Relaxed structures from a DFT study of Cd on Ru's site at the coherent twin boundary on (10-11) in Ru (P63/mmc)

They can include metastable forms and reference structures, such as a clean host or a free molecule. Learned potentials proposed many of the starting structures, and made any amorphous part.

A guest at one site (CdRu251), relaxed in r2SCAN:
252
Lattice="0 -9.7272 0 9.465 4.8636 0 0 0 37.0777" pbc="T T T"
Ru -0.001 -4.647 0.796
Ru 2.705 -4.647 0.796
Ru 5.409 -4.648 0.795
Ru 8.113 -4.646 0.796
Ru 1.352 0.216 0.796
Ru 4.056 0.217 0.796
Ru 6.761 0.216 0.795
Ru 0 -7.265 1.136
Ru 2.704 -7.265 1.136
Ru 1.352 -2.404 1.136
Ru 4.057 -2.404 1.139
Ru 6.76 -2.401 1.136
Ru 5.409 2.462 1.136
Ru 8.112 2.459 1.139
Ru 1.352 -5.774 2.841
Ru 4.059 -5.769 2.844
Ru 6.759 -5.772 2.845
Ru 0 -0.909 2.84
Ru 2.705 -0.909 2.84
Ru 5.41 -0.908 2.845
Ru 8.111 -0.905 2.844
Ru 1.352 -8.39 3.191
Ru 2.706 -3.531 3.186
Ru 5.412 -3.525 3.187
Ru 8.111 -3.532 3.189
Ru 4.059 1.332 3.189
Ru 6.758 1.338 3.187
Ru 9.463 1.333 3.186
Ru 2.708 -6.913 4.906
Ru 5.409 -6.911 4.91
Ru 1.352 -2.042 4.91
Ru 4.06 -2.039 4.911
Ru 6.76 -2.047 4.91
Ru 9.462 -2.05 4.906
Ru 8.11 2.824 4.911
Ru 1.352 -4.654 5.243
Ru 4.044 -4.665 5.238
Ru 6.761 -4.658 5.232
Ru 9.453 -4.669 5.219
Ru 2.717 0.195 5.219
Ru 5.408 0.205 5.232
Ru 8.126 0.199 5.238
Ru 1.352 -8.079 6.864
Ru 2.705 -3.159 6.938
Ru 5.41 -3.173 6.937
Ru 8.121 -3.17 6.935
Ru 4.048 1.694 6.935
Ru 6.759 1.691 6.937
Ru 9.464 1.704 6.938
Ru 5.411 -5.751 7.323
Ru 2.754 -5.722 7.26
Ru 1.352 -0.876 7.341
Ru 4.063 -0.896 7.315
Ru 6.759 -0.887 7.323
Ru 9.415 -0.858 7.26
Ru 8.106 3.968 7.315
Cd 1.352 -6.916 9.217
Ru 4.082 -6.942 9.217
Ru 9.453 -4.388 9.217
Ru 4.055 -4.327 9.217
Ru 6.761 -4.326 9.217
Ru 1.352 -4.231 9.217
Ru 2.724 -2.08 9.217
Ru 5.414 -2.078 9.217
Ru 8.087 -2.079 9.217
Ru 2.716 0.476 9.217
Ru 5.408 0.538 9.217
Ru 8.115 0.537 9.217
Ru 6.755 2.785 9.217
Ru 9.446 2.784 9.217
Ru 5.411 -5.751 11.11
Ru 1.352 -0.876 11.092
Ru 4.063 -0.896 11.118
Ru 6.759 -0.887 11.11
Ru 8.106 3.968 11.118
Ru 2.754 -5.722 11.174
Ru 9.415 -0.858 11.174
Ru 2.705 -3.159 11.496
Ru 5.41 -3.173 11.497
Ru 8.121 -3.17 11.498
Ru 4.048 1.694 11.498
Ru 6.759 1.691 11.497
Ru 9.464 1.704 11.496
Ru 1.352 -8.079 11.57
Ru 1.352 -4.654 13.19
Ru 4.044 -4.665 13.196
Ru 6.761 -4.658 13.202
Ru 9.453 -4.669 13.215
Ru 2.717 0.195 13.215
Ru 5.408 0.205 13.202
Ru 8.126 0.199 13.196
Ru 2.708 -6.913 13.528
Ru 5.409 -6.911 13.523
Ru 1.352 -2.042 13.523
Ru 4.06 -2.039 13.523
Ru 6.76 -2.047 13.523
Ru 9.462 -2.05 13.528
Ru 8.11 2.824 13.523
Ru 1.352 -8.39 15.242
Ru 2.706 -3.531 15.247
Ru 5.412 -3.525 15.247
Ru 8.111 -3.532 15.244
Ru 4.059 1.332 15.244
Ru 6.758 1.338 15.247
Ru 9.463 1.333 15.247
Ru 1.352 -5.774 15.593
Ru 4.059 -5.769 15.589
Ru 6.759 -5.772 15.588
Ru 0 -0.909 15.594
Ru 2.705 -0.909 15.594
Ru 5.41 -0.908 15.588
Ru 8.111 -0.905 15.589
Ru 0 -7.265 17.297
Ru 2.704 -7.265 17.297
Ru 1.352 -2.404 17.297
Ru 4.057 -2.404 17.294
Ru 6.76 -2.401 17.298
Ru 5.409 2.462 17.298
Ru 8.112 2.459 17.294
Ru -0.001 -4.647 17.638
Ru 2.705 -4.647 17.638
Ru 5.409 -4.648 17.638
Ru 8.113 -4.646 17.638
Ru 1.352 0.216 17.638
Ru 4.056 0.217 17.638
Ru 6.761 0.216 17.638
Ru 1.352 -6.137 19.349
Ru 4.057 -6.138 19.348
Ru 8.112 -1.274 19.348
Ru 6.761 -6.137 19.351
Ru 0.001 -1.275 19.351
Ru 2.704 -1.275 19.351
Ru 5.408 -1.273 19.351
Ru 0 -8.383 19.69
Ru 1.352 -3.519 19.69
Ru 4.057 -3.518 19.69
Ru 6.76 -3.518 19.691
Ru 2.705 1.345 19.69
Ru 5.409 1.346 19.691
Ru 8.113 1.345 19.69
Ru 0.001 -5.012 21.397
Ru 2.704 -5.012 21.397
Ru 5.408 -5.013 21.397
Ru 8.112 -5.013 21.395
Ru 1.352 -0.15 21.396
Ru 4.057 -0.15 21.395
Ru 6.761 -0.15 21.397
Ru 1.352 -7.255 21.742
Ru 4.056 -7.255 21.742
Ru 0 -2.391 21.743
Ru 2.705 -2.391 21.743
Ru 5.409 -2.392 21.743
Ru 8.114 -2.392 21.742
Ru 6.761 2.472 21.743
Ru 0.001 -8.741 23.462
Ru 1.352 -3.878 23.461
Ru 4.057 -3.878 23.462
Ru 6.761 -3.878 23.462
Ru 2.704 0.986 23.462
Ru 5.408 0.986 23.462
Ru 8.113 0.986 23.462
Ru 0 -6.124 23.783
Ru 2.705 -6.124 23.783
Ru 5.409 -6.124 23.783
Ru 1.352 -1.261 23.782
Ru 4.056 -1.26 23.782
Ru 6.76 -1.26 23.783
Ru 8.113 3.604 23.782
Ru 1.352 -7.614 25.48
Ru 4.057 -7.614 25.48
Ru 5.408 -2.75 25.48
Ru 8.113 -2.75 25.48
Ru 0 -2.75 25.481
Ru 2.704 -2.75 25.481
Ru 6.761 2.113 25.48
Ru 1.352 -5.036 25.87
Ru 4.056 -5.036 25.871
Ru 6.761 -5.036 25.87
Ru 0 -0.172 25.871
Ru 2.704 -0.172 25.871
Ru 5.409 -0.172 25.87
Ru 8.113 -0.172 25.871
Ru 1.352 -8.706 27.756
Ru 0 -6.465 27.756
Ru 2.704 -6.465 27.756
Ru 5.408 -6.465 27.756
Ru 0 -3.842 27.756
Ru 2.704 -3.842 27.756
Ru 5.409 -3.842 27.756
Ru 8.113 -3.842 27.756
Ru 1.352 -1.602 27.756
Ru 4.056 -1.602 27.756
Ru 6.761 -1.602 27.756
Ru 4.056 1.022 27.756
Ru 6.76 1.022 27.756
Ru 8.113 3.262 27.756
Ru 1.352 -5.036 29.641
Ru 4.056 -5.036 29.641
Ru 6.761 -5.036 29.641
Ru 0 -0.172 29.64
Ru 2.704 -0.172 29.64
Ru 5.409 -0.172 29.641
Ru 8.113 -0.172 29.641
Ru 1.352 -7.614 30.031
Ru 4.057 -7.614 30.031
Ru 5.408 -2.75 30.031
Ru 8.113 -2.75 30.031
Ru 0 -2.75 30.03
Ru 2.704 -2.75 30.03
Ru 6.761 2.113 30.031
Ru 0 -6.124 31.728
Ru 2.705 -6.124 31.728
Ru 5.409 -6.124 31.728
Ru 1.352 -1.261 31.729
Ru 4.056 -1.26 31.729
Ru 6.76 -1.26 31.728
Ru 8.113 3.604 31.729
Ru 0.001 -8.741 32.049
Ru 1.352 -3.878 32.05
Ru 4.057 -3.878 32.049
Ru 6.761 -3.878 32.049
Ru 2.704 0.986 32.049
Ru 5.408 0.986 32.049
Ru 8.113 0.986 32.049
Ru 1.352 -7.255 33.769
Ru 4.056 -7.255 33.769
Ru 0 -2.391 33.768
Ru 2.705 -2.391 33.768
Ru 5.409 -2.392 33.768
Ru 8.114 -2.392 33.769
Ru 6.761 2.472 33.768
Ru 0.001 -5.012 34.114
Ru 2.704 -5.012 34.114
Ru 5.408 -5.013 34.114
Ru 8.112 -5.013 34.116
Ru 1.352 -0.15 34.115
Ru 4.057 -0.15 34.116
Ru 6.761 -0.15 34.114
Ru 0 -8.383 35.821
Ru 1.352 -3.519 35.821
Ru 4.057 -3.518 35.821
Ru 6.76 -3.518 35.82
Ru 2.705 1.345 35.821
Ru 5.409 1.346 35.82
Ru 8.113 1.345 35.821
Ru 1.352 -6.137 36.162
Ru 4.057 -6.138 36.163
Ru 6.761 -6.137 36.16
Ru 0.001 -1.275 36.16
Ru 2.704 -1.275 36.16
Ru 5.408 -1.273 36.16
Ru 8.112 -1.274 36.163

A guest at one site (CdRu251), relaxed in r2SCAN:
252
Lattice="0 -9.7272 0 9.465 4.8636 0 0 0 37.0777" pbc="T T T"
Ru 0 -4.648 0.795
Ru 2.704 -4.648 0.796
Ru 5.408 -4.648 0.795
Ru 8.112 -4.647 0.793
Ru 1.352 0.217 0.794
Ru 4.057 0.217 0.794
Ru 6.761 0.216 0.793
Ru -0.001 -7.266 1.136
Ru 2.704 -7.264 1.138
Ru 1.353 -2.405 1.135
Ru 4.056 -2.405 1.135
Ru 6.761 -2.404 1.135
Ru 5.409 2.461 1.136
Ru 8.112 2.46 1.135
Ru 1.35 -5.776 2.838
Ru 4.059 -5.776 2.838
Ru 6.762 -5.773 2.841
Ru 2.704 -0.901 2.847
Ru 5.41 -0.911 2.842
Ru 8.112 -0.91 2.841
Ru 9.463 3.953 2.842
Ru 1.35 -8.398 3.186
Ru 2.704 -3.524 3.192
Ru 5.41 -3.534 3.186
Ru 8.113 -3.528 3.189
Ru 4.058 1.33 3.186
Ru 6.761 1.336 3.189
Ru 9.464 1.33 3.186
Ru 0.001 -6.912 4.919
Ru 2.704 -6.9 4.909
Ru 5.408 -6.912 4.919
Ru 1.346 -2.046 4.895
Ru 4.063 -2.046 4.895
Ru 6.759 -2.044 4.905
Ru 8.114 2.82 4.905
Ru 1.348 -4.659 5.224
Ru 4.06 -4.659 5.224
Ru 6.764 -4.659 5.23
Ru 9.462 -4.662 5.224
Ru 2.704 0.203 5.235
Ru 5.412 0.201 5.224
Ru 8.109 0.205 5.23
Ru 1.337 -8.016 6.904
Ru 2.704 -3.173 6.923
Ru 5.414 -3.177 6.933
Ru 8.12 -3.17 6.944
Ru 4.071 1.711 6.904
Ru 6.754 1.694 6.944
Ru 9.46 1.687 6.933
Ru 2.704 -5.755 7.32
Ru 5.411 -5.736 7.326
Ru 1.335 -0.944 7.265
Ru 4.073 -0.944 7.265
Ru 6.759 -0.886 7.321
Ru 9.462 -0.873 7.326
Ru 8.114 3.978 7.321
Ru 1.342 -6.885 9.217
Ru 4.066 -6.885 9.217
Ru 1.342 -4.308 9.217
Ru 4.067 -4.308 9.217
Ru 6.77 -4.298 9.217
Ru 9.397 -4.303 9.217
Ru 0.007 -2.061 9.217
Ru 2.704 -2.128 9.217
Ru 5.402 -2.061 9.217
Ru 8.105 -2.055 9.217
Cd 2.704 0.541 9.217
Ru 5.477 0.561 9.217
Ru 8.104 0.565 9.217
Ru 6.768 2.809 9.217
Ru 2.704 -5.755 11.114
Ru 5.411 -5.736 11.108
Ru 6.759 -0.886 11.112
Ru 9.462 -0.873 11.108
Ru 8.114 3.978 11.112
Ru 1.335 -0.944 11.168
Ru 4.073 -0.944 11.168
Ru 1.337 -8.016 11.53
Ru 2.704 -3.173 11.51
Ru 5.414 -3.177 11.501
Ru 8.12 -3.17 11.489
Ru 4.071 1.711 11.53
Ru 6.754 1.694 11.489
Ru 9.46 1.687 11.501
Ru 1.348 -4.659 13.21
Ru 4.06 -4.659 13.21
Ru 6.764 -4.659 13.203
Ru 9.462 -4.662 13.21
Ru 2.704 0.203 13.199
Ru 5.412 0.201 13.21
Ru 8.109 0.205 13.203
Ru 0.001 -6.912 13.514
Ru 2.704 -6.9 13.524
Ru 5.408 -6.912 13.514
Ru 1.346 -2.046 13.538
Ru 4.063 -2.046 13.538
Ru 6.759 -2.044 13.529
Ru 8.114 2.82 13.529
Ru 1.35 -8.398 15.248
Ru 2.704 -3.524 15.241
Ru 5.41 -3.534 15.248
Ru 8.113 -3.528 15.245
Ru 4.058 1.33 15.248
Ru 6.761 1.336 15.245
Ru 9.464 1.33 15.248
Ru 1.35 -5.776 15.596
Ru 4.059 -5.776 15.596
Ru 6.762 -5.773 15.593
Ru 2.704 -0.901 15.587
Ru 5.41 -0.911 15.592
Ru 8.112 -0.91 15.593
Ru 9.463 3.953 15.592
Ru -0.001 -7.266 17.297
Ru 2.704 -7.264 17.296
Ru 1.353 -2.405 17.298
Ru 4.056 -2.405 17.298
Ru 6.761 -2.404 17.299
Ru 5.409 2.461 17.297
Ru 8.112 2.46 17.299
Ru 0 -4.648 17.638
Ru 2.704 -4.648 17.637
Ru 5.408 -4.648 17.638
Ru 8.112 -4.647 17.64
Ru 1.352 0.217 17.639
Ru 4.057 0.217 17.639
Ru 6.761 0.216 17.64
Ru 2.704 -1.273 19.349
Ru 1.352 -6.139 19.351
Ru 4.057 -6.139 19.351
Ru 6.761 -6.138 19.351
Ru 0 -1.275 19.351
Ru 5.408 -1.275 19.351
Ru 8.113 -1.274 19.351
Ru 0 -8.383 19.69
Ru 1.352 -3.519 19.692
Ru 4.056 -3.519 19.692
Ru 6.761 -3.519 19.692
Ru 2.704 1.345 19.691
Ru 5.409 1.345 19.69
Ru 8.113 1.344 19.692
Ru 0 -5.014 21.397
Ru 2.704 -5.012 21.397
Ru 5.408 -5.014 21.397
Ru 8.113 -5.014 21.397
Ru 1.352 -0.151 21.397
Ru 4.057 -0.151 21.397
Ru 6.76 -0.15 21.397
Ru 1.353 -7.256 21.744
Ru 4.055 -7.256 21.744
Ru 0 -2.392 21.743
Ru 2.704 -2.392 21.743
Ru 5.409 -2.392 21.743
Ru 8.113 -2.393 21.744
Ru 6.761 2.471 21.744
Ru 0 -8.742 23.462
Ru 1.352 -3.878 23.462
Ru 4.056 -3.878 23.462
Ru 6.761 -3.878 23.463
Ru 2.704 0.986 23.463
Ru 5.408 0.985 23.462
Ru 8.113 0.985 23.463
Ru 0 -6.124 23.783
Ru 2.704 -6.125 23.782
Ru 5.409 -6.124 23.783
Ru 1.352 -1.261 23.783
Ru 4.056 -1.261 23.783
Ru 6.761 -1.261 23.783
Ru 8.113 3.603 23.783
Ru 1.352 -7.614 25.481
Ru 4.057 -7.614 25.481
Ru 0 -2.751 25.481
Ru 2.704 -2.751 25.481
Ru 5.408 -2.751 25.481
Ru 8.113 -2.751 25.481
Ru 6.761 2.113 25.481
Ru 1.352 -5.036 25.871
Ru 4.057 -5.036 25.871
Ru 6.761 -5.037 25.871
Ru 0 -0.173 25.87
Ru 2.704 -0.173 25.871
Ru 5.409 -0.173 25.87
Ru 8.113 -0.173 25.871
Ru 1.352 -8.706 27.756
Ru 0 -6.466 27.756
Ru 2.704 -6.466 27.756
Ru 5.408 -6.466 27.756
Ru 0 -3.842 27.756
Ru 2.704 -3.843 27.756
Ru 5.409 -3.842 27.756
Ru 8.113 -3.843 27.756
Ru 1.353 -1.602 27.756
Ru 4.056 -1.602 27.756
Ru 6.761 -1.603 27.756
Ru 4.057 1.021 27.756
Ru 6.76 1.021 27.756
Ru 8.112 3.261 27.756
Ru 1.352 -5.036 29.641
Ru 4.057 -5.036 29.641
Ru 6.761 -5.037 29.64
Ru 0 -0.173 29.641
Ru 2.704 -0.173 29.64
Ru 5.409 -0.173 29.641
Ru 8.113 -0.173 29.64
Ru 1.352 -7.614 30.03
Ru 4.057 -7.614 30.03
Ru 0 -2.751 30.031
Ru 2.704 -2.751 30.03
Ru 5.408 -2.751 30.031
Ru 8.113 -2.751 30.03
Ru 6.761 2.113 30.03
Ru 0 -6.124 31.728
Ru 2.704 -6.125 31.729
Ru 5.409 -6.124 31.728
Ru 1.352 -1.261 31.728
Ru 4.056 -1.261 31.728
Ru 6.761 -1.261 31.728
Ru 8.113 3.603 31.728
Ru 0 -8.742 32.049
Ru 1.352 -3.878 32.049
Ru 4.056 -3.878 32.049
Ru 6.761 -3.878 32.048
Ru 2.704 0.986 32.048
Ru 5.408 0.985 32.049
Ru 8.113 0.985 32.048
Ru 1.353 -7.256 33.767
Ru 4.055 -7.256 33.767
Ru 0 -2.392 33.768
Ru 2.704 -2.392 33.769
Ru 5.409 -2.392 33.768
Ru 8.113 -2.393 33.767
Ru 6.761 2.471 33.767
Ru 0 -5.014 34.114
Ru 2.704 -5.012 34.115
Ru 5.408 -5.014 34.114
Ru 8.113 -5.014 34.114
Ru 1.352 -0.151 34.114
Ru 4.057 -0.151 34.114
Ru 6.76 -0.15 34.114
Ru 0 -8.383 35.821
Ru 1.352 -3.519 35.819
Ru 4.056 -3.519 35.819
Ru 6.761 -3.519 35.819
Ru 2.704 1.345 35.82
Ru 5.409 1.345 35.821
Ru 8.113 1.344 35.819
Ru 1.352 -6.139 36.16
Ru 4.057 -6.139 36.16
Ru 6.761 -6.138 36.16
Ru 0 -1.275 36.16
Ru 2.704 -1.273 36.162
Ru 5.408 -1.275 36.16
Ru 8.113 -1.274 36.16

A guest at one site (CdRu251), relaxed in r2SCAN:
252
Lattice="0 -9.7272 0 9.465 4.8636 0 0 0 37.0777" pbc="T T T"
Ru 2.704 -4.647 0.792
Ru 5.41 -4.644 0.795
Ru 8.111 -4.646 0.796
Ru 1.352 0.215 0.792
Ru 4.056 0.215 0.792
Ru 6.762 0.217 0.796
Ru 9.463 0.219 0.795
Ru 2.704 -7.26 1.137
Ru 1.35 -2.404 1.131
Ru 4.058 -2.404 1.131
Ru 6.762 -2.399 1.133
Ru 9.462 -2.403 1.135
Ru 5.412 2.46 1.135
Ru 8.112 2.465 1.133
Ru 1.349 -5.78 2.833
Ru 4.06 -5.78 2.833
Ru 6.763 -5.771 2.844
Ru 2.704 -0.904 2.839
Ru 5.412 -0.902 2.844
Ru 8.11 -0.907 2.844
Ru 9.462 3.962 2.844
Ru 1.343 -8.399 3.182
Ru 0.009 -3.534 3.192
Ru 2.704 -3.522 3.197
Ru 5.4 -3.534 3.192
Ru 8.115 -3.524 3.19
Ru 4.065 1.328 3.182
Ru 6.758 1.34 3.19
Ru 0.003 -6.907 4.923
Ru 2.704 -6.944 4.866
Ru 5.406 -6.907 4.923
Ru 1.346 -2.032 4.912
Ru 4.062 -2.032 4.912
Ru 6.762 -2.043 4.913
Ru 8.112 2.821 4.913
Ru 6.757 -4.661 5.234
Ru 9.458 -4.663 5.231
Ru 1.324 -4.639 5.186
Ru 4.085 -4.639 5.186
Ru 2.704 0.212 5.239
Ru 5.416 0.201 5.231
Ru 8.116 0.203 5.234
Ru 1.338 -8.071 6.927
Ru 0.008 -3.173 6.939
Ru 5.401 -3.173 6.939
Ru 8.102 -3.171 6.938
Ru 2.704 -3.044 6.921
Ru 4.071 1.657 6.927
Ru 6.771 1.692 6.938
Cd 2.704 -5.665 7.311
Ru 5.467 -5.745 7.332
Ru 1.341 -0.874 7.334
Ru 4.067 -0.874 7.334
Ru 6.77 -0.885 7.332
Ru 9.406 -0.881 7.332
Ru 8.104 3.979 7.332
Ru 0 -9.187 9.227
Ru 1.351 -6.961 9.236
Ru 4.058 -6.961 9.236
Ru 6.755 -4.319 9.234
Ru 2.704 -2.073 9.225
Ru 5.42 -2.062 9.222
Ru 8.111 -2.084 9.223
Ru 5.409 0.54 9.227
Ru 8.118 0.545 9.234
Ru 2.704 0.552 9.246
Ru 6.763 2.78 9.223
Ru 9.454 2.801 9.222
Ru 1.324 -4.278 9.327
Ru 4.085 -4.278 9.327
Ru 0 -5.76 11.119
Ru 5.408 -5.76 11.119
Ru 2.704 -5.747 11.105
Ru 1.346 -0.889 11.111
Ru 4.062 -0.889 11.111
Ru 6.756 -0.889 11.117
Ru 8.117 3.975 11.117
Ru 1.348 -8.042 11.505
Ru 0.001 -3.182 11.489
Ru 2.704 -3.172 11.498
Ru 5.408 -3.182 11.489
Ru 8.114 -3.171 11.506
Ru 4.061 1.685 11.505
Ru 6.76 1.693 11.506
Ru 1.351 -4.666 13.205
Ru 4.058 -4.666 13.205
Ru 6.758 -4.661 13.202
Ru 9.463 -4.666 13.205
Ru 2.704 0.208 13.197
Ru 5.411 0.197 13.205
Ru 8.116 0.203 13.202
Ru 2.704 -6.908 13.52
Ru 5.41 -6.912 13.524
Ru 1.35 -2.045 13.527
Ru 4.059 -2.045 13.527
Ru 6.763 -2.044 13.527
Ru 9.464 -2.049 13.524
Ru 8.111 2.82 13.527
Ru 1.352 -8.396 15.242
Ru 0 -3.532 15.242
Ru 2.704 -3.531 15.241
Ru 5.408 -3.532 15.242
Ru 8.113 -3.533 15.243
Ru 4.056 1.332 15.242
Ru 6.761 1.331 15.243
Ru 1.353 -5.774 15.59
Ru 4.056 -5.774 15.59
Ru 6.76 -5.774 15.59
Ru 0.001 -0.911 15.588
Ru 2.704 -0.91 15.585
Ru 5.408 -0.911 15.588
Ru 8.113 -0.91 15.59
Ru 0 -7.269 17.295
Ru 2.704 -7.268 17.294
Ru 1.352 -2.406 17.294
Ru 4.056 -2.406 17.294
Ru 6.761 -2.405 17.295
Ru 5.408 2.458 17.295
Ru 8.113 2.459 17.295
Ru 2.704 -4.65 17.635
Ru -0.001 -4.65 17.635
Ru 5.409 -4.65 17.635
Ru 8.113 -4.65 17.636
Ru 1.353 0.214 17.636
Ru 4.056 0.214 17.636
Ru 6.761 0.214 17.636
Ru 1.352 -6.14 19.348
Ru 4.057 -6.14 19.348
Ru 6.761 -6.14 19.348
Ru 0 -1.277 19.348
Ru 2.704 -1.275 19.348
Ru 5.409 -1.277 19.348
Ru 8.113 -1.276 19.348
Ru 0 -8.384 19.688
Ru 1.353 -3.52 19.689
Ru 4.056 -3.52 19.689
Ru 6.761 -3.521 19.689
Ru 2.704 1.343 19.688
Ru 5.409 1.343 19.688
Ru 8.113 1.343 19.689
Ru 0 -5.015 21.394
Ru 2.704 -5.015 21.395
Ru 5.408 -5.015 21.394
Ru 8.113 -5.015 21.394
Ru 1.352 -0.152 21.394
Ru 4.056 -0.152 21.394
Ru 6.761 -0.152 21.394
Ru 1.352 -7.257 21.741
Ru 4.056 -7.257 21.741
Ru 0 -2.394 21.74
Ru 2.704 -2.395 21.74
Ru 5.409 -2.394 21.74
Ru 8.113 -2.394 21.741
Ru 6.76 2.47 21.741
Ru 0 -8.743 23.46
Ru 1.352 -3.879 23.46
Ru 4.056 -3.879 23.46
Ru 6.761 -3.88 23.46
Ru 2.704 0.984 23.46
Ru 5.408 0.984 23.46
Ru 8.112 0.984 23.46
Ru 0 -6.126 23.78
Ru 2.704 -6.126 23.78
Ru 5.409 -6.126 23.78
Ru 1.352 -1.262 23.781
Ru 4.056 -1.262 23.781
Ru 6.76 -1.262 23.781
Ru 8.113 3.601 23.781
Ru 1.352 -7.616 25.478
Ru 4.056 -7.616 25.478
Ru 0 -2.752 25.478
Ru 2.704 -2.753 25.478
Ru 5.408 -2.752 25.478
Ru 8.113 -2.752 25.478
Ru 6.761 2.112 25.478
Ru 1.352 -5.037 25.868
Ru 4.056 -5.037 25.868
Ru 6.76 -5.038 25.868
Ru 0 -0.174 25.869
Ru 2.704 -0.175 25.868
Ru 5.409 -0.174 25.869
Ru 8.113 -0.174 25.868
Ru 1.352 -8.707 27.753
Ru 0 -6.467 27.754
Ru 2.704 -6.467 27.754
Ru 5.408 -6.467 27.754
Ru 0 -3.843 27.753
Ru 2.704 -3.843 27.754
Ru 5.408 -3.843 27.753
Ru 8.113 -3.843 27.753
Ru 1.352 -1.603 27.753
Ru 4.057 -1.603 27.753
Ru 6.761 -1.603 27.753
Ru 4.057 1.02 27.753
Ru 6.761 1.021 27.753
Ru 8.113 3.26 27.753
Ru 1.352 -5.037 29.638
Ru 4.056 -5.037 29.638
Ru 6.761 -5.037 29.639
Ru 0 -0.173 29.639
Ru 2.704 -0.173 29.638
Ru 5.408 -0.173 29.639
Ru 8.113 -0.173 29.639
Ru 1.352 -7.614 30.028
Ru 4.056 -7.614 30.028
Ru 0 -2.751 30.029
Ru 2.704 -2.752 30.03
Ru 5.409 -2.751 30.029
Ru 8.113 -2.752 30.029
Ru 6.761 2.112 30.029
Ru 0 -6.125 31.727
Ru 2.704 -6.125 31.727
Ru 5.408 -6.125 31.727
Ru 1.352 -1.26 31.726
Ru 4.057 -1.26 31.726
Ru 6.761 -1.261 31.726
Ru 8.113 3.602 31.726
Ru 0 -8.741 32.047
Ru 1.353 -3.878 32.047
Ru 4.056 -3.878 32.047
Ru 6.76 -3.878 32.047
Ru 2.704 0.985 32.047
Ru 5.409 0.986 32.047
Ru 8.113 0.985 32.047
Ru 1.352 -7.256 33.766
Ru 4.057 -7.256 33.766
Ru 0 -2.391 33.767
Ru 2.704 -2.391 33.767
Ru 5.409 -2.391 33.767
Ru 8.113 -2.392 33.766
Ru 6.761 2.472 33.766
Ru -0.001 -5.013 34.114
Ru 2.704 -5.012 34.113
Ru 5.409 -5.013 34.114
Ru 8.113 -5.013 34.112
Ru 1.352 -0.15 34.112
Ru 4.056 -0.15 34.112
Ru 6.761 -0.15 34.112
Ru 0 -8.381 35.819
Ru 1.351 -3.519 35.818
Ru 4.057 -3.519 35.818
Ru 6.762 -3.518 35.818
Ru 2.704 1.344 35.819
Ru 5.409 1.346 35.819
Ru 8.112 1.345 35.818
Ru 1.352 -6.137 36.16
Ru 4.057 -6.137 36.16
Ru 6.761 -6.136 36.159
Ru 0 -1.275 36.161
Ru 2.704 -1.275 36.159
Ru 5.409 -1.275 36.161
Ru 8.112 -1.273 36.159
